Relaxed structures from a DFT study of AlH3(N(CH3)3) adsorbed on Al/Sc-terminated Al3Sc(111) precovered with 6.9 Cl per nm²

They can include metastable forms and reference structures, such as a clean host or a free molecule. Learned potentials proposed many of the starting structures, and made any amorphous part.

A slab (Al49C3Cl8H12NSc16), relaxed in rev-vdW-DF2 with the first 32 atoms held:
89
Lattice="11.5808 0 0 -5.7904 10.0292 0 0 0 27.5" pbc="T T F"
Sc 0 0 6
Al 2.895 0 6
Sc 5.79 0 6
Al 8.686 0 6
Al -1.448 2.507 6
Al 1.448 2.507 6
Al 4.343 2.507 6
Al 7.238 2.507 6
Sc -2.895 5.015 6
Al 0 5.015 6
Sc 2.895 5.015 6
Al 5.79 5.015 6
Al -4.343 7.522 6
Al -1.448 7.522 6
Al 1.448 7.522 6
Al 4.343 7.522 6
Al 1.448 0.836 8.364
Al 4.343 0.836 8.364
Al 7.238 0.836 8.364
Al 10.133 0.836 8.364
Sc 0 3.343 8.364
Al 2.895 3.343 8.364
Sc 5.79 3.343 8.364
Al 8.686 3.343 8.364
Al -1.448 5.85 8.364
Al 1.448 5.85 8.364
Al 4.343 5.85 8.364
Al 7.238 5.85 8.364
Sc -2.895 8.358 8.364
Al 0 8.358 8.364
Sc 2.895 8.358 8.364
Al 5.79 8.358 8.364
Al 0.01 1.649 10.681
Al -1.472 4.197 10.72
Al 4.299 4.185 10.691
Al 7.261 4.154 10.695
Al -1.422 9.232 10.695
Al 1.411 9.257 10.691
Al 5.785 1.678 10.782
Sc 8.726 1.662 10.765
Al 1.451 4.184 10.767
Al -2.921 6.695 10.758
Sc -0.013 6.72 10.766
Al 2.904 6.675 10.752
Sc 5.794 6.655 10.752
Al -4.357 9.205 10.763
Al 4.353 9.192 10.78
Sc 2.877 1.672 10.851
Al 5.772 4.849 12.926
Al 1.565 7.647 12.944
Al 7.242 2.487 13.024
Al -1.348 2.57 13.03
Al -0.075 4.967 12.962
Al -1.533 7.639 13.025
Al 1.343 2.599 13.127
Al 4.397 2.566 13.099
Al 7.208 7.545 13.101
Al 4.387 7.552 13.102
Al -2.915 9.922 13.136
Sc -0.009 0.027 13.21
Sc 8.612 5.022 13.165
Sc 2.903 5.068 13.235
Al 2.874 10.006 13.174
Sc 5.806 0.027 13.302
H 1.569 6.689 14.494
H -0.278 5.301 14.676
H -1.447 7.317 14.814
Cl 8.843 3.23 15.017
Cl 4.187 6.329 15.132
Cl 7.604 6.365 15.136
Cl 9.883 0.016 15.19
Cl 1.71 0.124 15.171
Cl 4.896 1.663 15.156
Cl 2.097 3.575 15.178
Al 0.073 6.892 15.315
Cl 0.646 9.022 15.825
H 0.033 4.186 16.757
H -1.611 4.873 16.896
N -0.039 6.258 17.248
C -0.6 4.879 17.323
H 1.974 5.58 17.274
H -1.925 7.188 17.547
C 1.331 6.267 17.839
H 1.747 7.281 17.785
C -0.936 7.164 18.025
H -0.518 8.175 18.042
H -0.646 4.564 18.379
H 1.279 5.941 18.89
H -1.033 6.779 19.052

A slab (Al49C3Cl8H12NSc16), relaxed in rev-vdW-DF2 with the first 32 atoms held:
89
Lattice="11.5808 0 0 -5.7904 10.0292 0 0 0 27.5" pbc="T T F"
Sc 0 0 6
Al 2.895 0 6
Sc 5.79 0 6
Al 8.686 0 6
Al -1.448 2.507 6
Al 1.448 2.507 6
Al 4.343 2.507 6
Al 7.238 2.507 6
Sc -2.895 5.015 6
Al 0 5.015 6
Sc 2.895 5.015 6
Al 5.79 5.015 6
Al -4.343 7.522 6
Al -1.448 7.522 6
Al 1.448 7.522 6
Al 4.343 7.522 6
Al 1.448 0.836 8.364
Al 4.343 0.836 8.364
Al 7.238 0.836 8.364
Al 10.133 0.836 8.364
Sc 0 3.343 8.364
Al 2.895 3.343 8.364
Sc 5.79 3.343 8.364
Al 8.686 3.343 8.364
Al -1.448 5.85 8.364
Al 1.448 5.85 8.364
Al 4.343 5.85 8.364
Al 7.238 5.85 8.364
Sc -2.895 8.358 8.364
Al 0 8.358 8.364
Sc 2.895 8.358 8.364
Al 5.79 8.358 8.364
Al -0.01 1.651 10.714
Al 5.789 1.685 10.747
Al -1.472 4.232 10.739
Al 1.473 4.19 10.74
Al 4.306 4.208 10.664
Al -1.424 9.21 10.663
Al 1.454 9.209 10.714
Al 4.354 9.189 10.727
Sc 8.702 1.648 10.785
Sc 2.896 1.675 10.825
Al 7.291 4.165 10.754
Al -2.928 6.682 10.78
Sc -0.01 6.706 10.762
Al 2.903 6.708 10.768
Sc 5.772 6.677 10.751
Al -4.351 9.212 10.757
Al 5.765 4.877 12.898
Al -1.337 2.544 13.012
Al -0.016 4.974 13.03
Al 1.459 7.515 13.048
Al -1.516 7.663 12.958
Al 7.271 2.479 13.114
Al 1.389 2.609 13.059
Al 4.429 2.554 13.071
Al 7.179 7.537 13.083
Al 4.326 7.608 13.141
Al -2.927 9.928 13.104
Sc -0.031 10.025 13.11
Sc -0.007 0.014 13.18
Sc 2.925 5.028 13.188
Al 2.795 9.942 13.19
Sc 8.66 5.037 13.329
H -0.21 8.971 14.729
H 1.425 7.186 14.809
Cl 10.173 1.182 15.007
Cl 1.709 0.114 15.122
Cl 4.859 1.549 15.114
Cl 2.087 3.553 15.113
Cl -0.949 5.273 15.129
Cl 4.152 6.255 15.1
Cl 7.739 3.376 15.171
Cl 7.593 6.671 15.152
Al 1.288 8.758 15.482
H 2.67 9.156 16.176
H -1.426 7.477 16.501
H -1.604 9.243 16.695
C -1.188 8.332 17.143
H 0.598 6.371 17.285
N 0.287 8.47 17.273
H 5.973 0.525 17.656
C 0.858 7.246 17.895
H 1.951 7.342 17.945
H -1.635 8.175 18.139
C 0.591 9.649 18.126
H 1.678 9.755 18.229
H 0.452 7.117 18.913
H 0.132 9.516 19.119

A slab (Al49C3Cl8H12NSc16), relaxed in rev-vdW-DF2 with the first 32 atoms held:
89
Lattice="11.5808 0 0 -5.7904 10.0292 0 0 0 27.5" pbc="T T F"
Sc 0 0 6
Al 2.895 0 6
Sc 5.79 0 6
Al 8.686 0 6
Al -1.448 2.507 6
Al 1.448 2.507 6
Al 4.343 2.507 6
Al 7.238 2.507 6
Sc -2.895 5.015 6
Al 0 5.015 6
Sc 2.895 5.015 6
Al 5.79 5.015 6
Al -4.343 7.522 6
Al -1.448 7.522 6
Al 1.448 7.522 6
Al 4.343 7.522 6
Al 1.448 0.836 8.364
Al 4.343 0.836 8.364
Al 7.238 0.836 8.364
Al 10.133 0.836 8.364
Sc 0 3.343 8.364
Al 2.895 3.343 8.364
Sc 5.79 3.343 8.364
Al 8.686 3.343 8.364
Al -1.448 5.85 8.364
Al 1.448 5.85 8.364
Al 4.343 5.85 8.364
Al 7.238 5.85 8.364
Sc -2.895 8.358 8.364
Al 0 8.358 8.364
Sc 2.895 8.358 8.364
Al 5.79 8.358 8.364
Al -0.016 1.64 10.714
Sc 2.853 1.691 10.723
Al -1.481 4.207 10.745
Al 7.25 4.198 10.68
Al -2.889 6.694 10.743
Sc 0.025 6.716 10.733
Al -4.358 9.213 10.745
Al -1.45 9.203 10.739
Al 1.427 9.229 10.686
Al 5.783 1.68 10.766
Sc 8.665 1.681 10.836
Al 1.443 4.238 10.752
Al 4.296 4.179 10.754
Al 2.948 6.666 10.759
Sc 5.82 6.673 10.784
Al 4.369 9.214 10.792
Al 1.3 2.558 12.948
Al 1.571 7.615 12.923
Al 5.79 4.867 12.953
Al -2.852 9.965 12.963
Al 4.275 2.479 13.07
Al -1.426 2.622 13.075
Al 7.115 2.557 13.131
Al -0.038 5.037 13.063
Al -1.458 7.525 13.051
Al 4.384 7.525 13.13
Al 2.92 9.935 13.09
Sc 8.637 5.061 13.194
Al -4.298 7.614 13.183
Sc 0.002 10.025 13.185
Sc 2.864 4.994 13.333
Sc 0.079 0.049 13.359
H 0.971 1.499 14.531
Cl -0.416 8.3 15.038
Cl 6.586 1.455 15.136
Cl 9.369 3.527 15.125
Cl 0.964 5.249 15.146
H -5.12 9.236 15.117
Cl 9.686 0.124 15.167
Cl 3.489 3.032 15.2
Cl 4.161 6.425 15.154
Cl 7.741 6.491 15.19
Al 1.864 0.296 15.562
H -2.586 9.726 16.166
H -0.65 1.867 16.659
H 0.701 3.03 16.754
C 0.217 2.179 17.249
N 1.178 1.053 17.361
H 5.428 9.616 17.417
H 2.811 2.35 17.758
C -5.278 9.916 18.007
H -4.57 9.076 18.061
C 2.325 1.475 18.208
H 3.053 0.657 18.273
H -0.121 2.484 18.255
H 0.194 0.16 19.027
H 1.959 1.735 19.215

A slab (Al49C3Cl8H12NSc16), relaxed in rev-vdW-DF2 with the first 32 atoms held:
89
Lattice="11.5808 0 0 -5.7904 10.0292 0 0 0 27.5" pbc="T T F"
Sc 0 0 6
Al 2.895 0 6
Sc 5.79 0 6
Al 8.686 0 6
Al -1.448 2.507 6
Al 1.448 2.507 6
Al 4.343 2.507 6
Al 7.238 2.507 6
Sc -2.895 5.015 6
Al 0 5.015 6
Sc 2.895 5.015 6
Al 5.79 5.015 6
Al -4.343 7.522 6
Al -1.448 7.522 6
Al 1.448 7.522 6
Al 4.343 7.522 6
Al 1.448 0.836 8.364
Al 4.343 0.836 8.364
Al 7.238 0.836 8.364
Al 10.133 0.836 8.364
Sc 0 3.343 8.364
Al 2.895 3.343 8.364
Sc 5.79 3.343 8.364
Al 8.686 3.343 8.364
Al -1.448 5.85 8.364
Al 1.448 5.85 8.364
Al 4.343 5.85 8.364
Al 7.238 5.85 8.364
Sc -2.895 8.358 8.364
Al 0 8.358 8.364
Sc 2.895 8.358 8.364
Al 5.79 8.358 8.364
Al -0.005 1.644 10.742
Sc 2.913 1.635 10.736
Al 5.784 1.673 10.72
Al -1.467 4.215 10.67
Al 4.318 4.207 10.727
Al 7.261 4.194 10.748
Al 2.865 6.666 10.683
Sc 5.753 6.692 10.739
Al -1.426 9.175 10.674
Al 1.45 9.201 10.72
Sc 8.688 1.688 10.788
Al 1.453 4.179 10.754
Al -2.901 6.679 10.756
Al -4.372 9.175 10.757
Al 4.321 9.207 10.75
Sc -0.02 6.688 10.903
Al 1.468 2.498 12.98
Al 4.376 2.547 12.999
Al -1.338 2.584 13.039
Al 7.238 7.493 13.042
Al 4.216 7.59 13.001
Al -2.925 9.899 13.023
Sc 5.732 0.009 13.071
Al 7.207 2.549 13.074
Al 5.79 4.999 13.053
Sc 11.536 0.006 13.169
Al 0.018 4.876 13.159
Sc -2.881 5.025 13.186
Sc 2.905 5.003 13.187
Al 1.507 7.535 13.152
Al 2.735 10.025 13.166
Al -1.523 7.628 13.252
H -0.351 8.907 14.633
Cl 1.752 0.863 14.928
H 1.395 7.344 14.911
Cl 10.093 1.2 14.974
Cl 5.739 8.144 14.953
Cl 4.946 1.64 15.071
Cl 7.814 3.546 15.12
Cl 4.607 5.091 15.101
Cl 1.253 4.616 15.184
Cl -1.827 6.307 15.207
Al 1.238 8.96 15.455
H 2.677 9.184 16.13
H -1.628 8.213 16.781
H -1.503 9.989 16.901
N 0.294 8.94 17.316
C -1.189 9.04 17.347
H 0.27 6.818 17.381
H 6.353 0.993 17.631
H 1.81 7.573 17.897
C 0.715 7.654 17.936
C 6.652 0.044 18.097
H 1.956 10.003 18.1
H -1.537 8.991 18.393
H 0.381 7.619 18.987
H 6.269 0.007 19.131

A slab (Al49C3Cl8H12NSc16), relaxed in rev-vdW-DF2 with the first 32 atoms held:
89
Lattice="11.5808 0 0 -5.7904 10.0292 0 0 0 27.5" pbc="T T F"
Sc 0 0 6
Al 2.895 0 6
Sc 5.79 0 6
Al 8.686 0 6
Al -1.448 2.507 6
Al 1.448 2.507 6
Al 4.343 2.507 6
Al 7.238 2.507 6
Sc -2.895 5.015 6
Al 0 5.015 6
Sc 2.895 5.015 6
Al 5.79 5.015 6
Al -4.343 7.522 6
Al -1.448 7.522 6
Al 1.448 7.522 6
Al 4.343 7.522 6
Al 1.448 0.836 8.364
Al 4.343 0.836 8.364
Al 7.238 0.836 8.364
Al 10.133 0.836 8.364
Sc 0 3.343 8.364
Al 2.895 3.343 8.364
Sc 5.79 3.343 8.364
Al 8.686 3.343 8.364
Al -1.448 5.85 8.364
Al 1.448 5.85 8.364
Al 4.343 5.85 8.364
Al 7.238 5.85 8.364
Sc -2.895 8.358 8.364
Al 0 8.358 8.364
Sc 2.895 8.358 8.364
Al 5.79 8.358 8.364
Al -0.014 1.625 10.686
Al -1.454 4.171 10.737
Al 7.229 4.197 10.688
Al 2.911 6.646 10.73
Al -2.883 6.672 10.688
Sc 5.807 6.689 10.746
Al 1.415 9.213 10.688
Al 4.325 9.21 10.732
Sc 2.865 1.673 10.756
Al 5.79 1.661 10.754
Al 1.44 4.213 10.77
Al 4.323 4.176 10.789
Sc -0.011 6.702 10.773
Al -4.348 9.172 10.753
Al -1.454 9.186 10.775
Sc 8.663 1.689 10.865
Al 1.544 7.606 12.933
Al 1.265 2.493 12.968
Al 4.35 2.524 13.029
Al 4.284 7.51 13.011
Al -1.408 2.59 13.119
Al -0.028 5.038 13.112
Al 5.878 4.987 13.066
Sc 8.673 5.018 13.07
Al -4.27 7.529 13.096
Al 2.89 9.934 13.115
Al -2.867 9.998 13.052
Al 7.102 2.585 13.153
Al -1.54 7.495 13.184
Sc 0.012 10.02 13.215
Sc 5.763 10.013 13.179
Sc 2.861 4.999 13.299
H 6.411 8.603 14.407
H 0.855 0.913 14.645
H 3.03 0.052 14.882
Cl 3.55 3.118 15.107
Cl 9.353 3.651 15.137
Cl 4.333 6.367 15.052
Cl -0.483 8.369 15.12
Cl 9.751 0.011 15.192
Cl 6.651 1.445 15.162
Cl 1.022 5.311 15.162
Al -4.237 9.64 15.595
H 1.323 2.611 16.355
H -0.323 1.943 16.564
Cl -3.755 7.764 16.6
C 0.664 2.054 17.028
N 1.239 0.706 17.307
H 3.243 1.42 17.305
H 5.132 9.882 17.742
C 2.567 0.869 17.971
H 0.564 2.608 17.975
H -2.804 9.908 18.186
C -5.478 10.024 18.236
H -5.058 9.05 18.503
H 2.439 1.433 18.909
H 0.174 0.609 19.141

A slab (Al49C3Cl8H12NSc16), relaxed in rev-vdW-DF2 with the first 32 atoms held:
89
Lattice="11.5808 0 0 -5.7904 10.0292 0 0 0 27.5" pbc="T T F"
Sc 0 0 6
Al 2.895 0 6
Sc 5.79 0 6
Al 8.686 0 6
Al -1.448 2.507 6
Al 1.448 2.507 6
Al 4.343 2.507 6
Al 7.238 2.507 6
Sc -2.895 5.015 6
Al 0 5.015 6
Sc 2.895 5.015 6
Al 5.79 5.015 6
Al -4.343 7.522 6
Al -1.448 7.522 6
Al 1.448 7.522 6
Al 4.343 7.522 6
Al 1.448 0.836 8.364
Al 4.343 0.836 8.364
Al 7.238 0.836 8.364
Al 10.133 0.836 8.364
Sc 0 3.343 8.364
Al 2.895 3.343 8.364
Sc 5.79 3.343 8.364
Al 8.686 3.343 8.364
Al -1.448 5.85 8.364
Al 1.448 5.85 8.364
Al 4.343 5.85 8.364
Al 7.238 5.85 8.364
Sc -2.895 8.358 8.364
Al 0 8.358 8.364
Sc 2.895 8.358 8.364
Al 5.79 8.358 8.364
Sc 2.917 1.622 10.737
Al 5.788 1.678 10.724
Al -1.469 4.204 10.673
Al 4.309 4.197 10.746
Al 2.853 6.684 10.705
Sc 5.741 6.678 10.75
Al -4.378 9.171 10.749
Al -1.419 9.165 10.674
Al 1.445 9.193 10.72
Al 0.019 1.663 10.761
Sc 8.698 1.698 10.771
Al 1.457 4.18 10.759
Al 7.261 4.191 10.758
Al -2.891 6.68 10.778
Al 4.311 9.213 10.765
Sc -0.011 6.671 10.852
Sc 5.752 0.032 13.041
Al 1.501 2.522 13.037
Al 4.357 2.547 13.042
Al -1.339 2.58 13.037
Al 7.232 7.491 13.028
Al 4.196 7.59 13.021
Al -2.886 9.855 13.018
Al 8.571 0.017 13.146
Al 7.217 2.545 13.078
Al 5.775 4.97 13.066
Al 0.006 4.885 13.153
Sc -2.871 5.027 13.227
Sc 2.886 5.042 13.205
Sc 5.773 10.021 13.157
Al -1.437 7.594 13.284
Al 1.474 7.691 13.266
Cl 1.694 0.913 14.922
Cl 5.825 8.099 14.924
Cl 9.969 0.993 14.964
Cl 4.971 1.386 15.069
Cl 7.832 3.515 15.134
Cl 4.595 5.054 15.119
Cl 1.168 5.324 15.137
Cl -2.114 6.498 15.249
H 2.682 8.067 15.702
H 0.156 8.577 16.294
H 7.399 0.48 16.483
Al 2.926 7.91 17.309
C 0.092 8.514 17.389
C 7.339 0.42 17.577
H -0.037 7.462 17.675
H -0.774 9.104 17.734
H 6.497 1.043 17.923
H 2.578 6.47 17.928
H 4.174 8.727 17.904
H 8.279 0.789 18.007
N 1.348 9.036 17.981
C 1.281 8.945 19.459
H 1.141 7.897 19.75
H 0.443 9.551 19.841
H 2.223 9.314 19.885

A slab (Al48Cl8Sc16), relaxed in rev-vdW-DF2 with the first 32 atoms held:
72
Lattice="11.5808 0 0 -5.7904 10.0292 0 0 0 27.5" pbc="T T F"
Sc 0 0 6
Al 2.895 0 6
Sc 5.79 0 6
Al 8.686 0 6
Al -1.448 2.507 6
Al 1.448 2.507 6
Al 4.343 2.507 6
Al 7.238 2.507 6
Sc -2.895 5.015 6
Al 0 5.015 6
Sc 2.895 5.015 6
Al 5.79 5.015 6
Al -4.343 7.522 6
Al -1.448 7.522 6
Al 1.448 7.522 6
Al 4.343 7.522 6
Al 1.448 0.836 8.364
Al 4.343 0.836 8.364
Al 7.238 0.836 8.364
Al 10.133 0.836 8.364
Sc 0 3.343 8.364
Al 2.895 3.343 8.364
Sc 5.79 3.343 8.364
Al 8.686 3.343 8.364
Al -1.448 5.85 8.364
Al 1.448 5.85 8.364
Al 4.343 5.85 8.364
Al 7.238 5.85 8.364
Sc -2.895 8.358 8.364
Al 0 8.358 8.364
Sc 2.895 8.358 8.364
Al 5.79 8.358 8.364
Al 0.001 1.646 10.691
Al 5.781 1.691 10.744
Al -1.464 4.214 10.75
Al 4.296 4.181 10.676
Sc -0.023 6.707 10.707
Sc 5.763 6.653 10.749
Al -1.454 9.199 10.672
Al 1.426 9.2 10.694
Sc 8.702 1.651 10.784
Al 1.456 4.175 10.762
Al 7.274 4.161 10.756
Al -2.921 6.691 10.802
Al 2.871 6.7 10.779
Al -4.377 9.205 10.767
Al 4.33 9.192 10.771
Sc 2.891 1.658 10.871
Al -1.312 2.568 12.949
Al 5.753 4.855 12.926
Al 0.004 5.035 13.022
Al 1.403 7.615 13.044
Sc 5.751 0.022 13.056
Al 4.422 2.548 13.131
Al 7.272 2.48 13.109
Al 4.307 7.542 13.074
Al 7.187 7.53 13.063
Al -1.45 7.643 13.056
Sc 11.533 0.015 13.235
Al 1.365 2.58 13.154
Sc 2.891 5.038 13.216
Al -2.933 9.884 13.161
Al 2.8 9.957 13.206
Sc 8.678 5.023 13.274
Cl -1.016 5.669 15.027
Cl 4.988 1.33 15.109
Cl 8.17 3.198 15.104
Cl 7.341 6.443 15.068
Cl 3.856 6.479 15.107
Cl 1.672 0.112 15.156
Cl 9.838 0.133 15.175
Cl 2.104 3.542 15.157
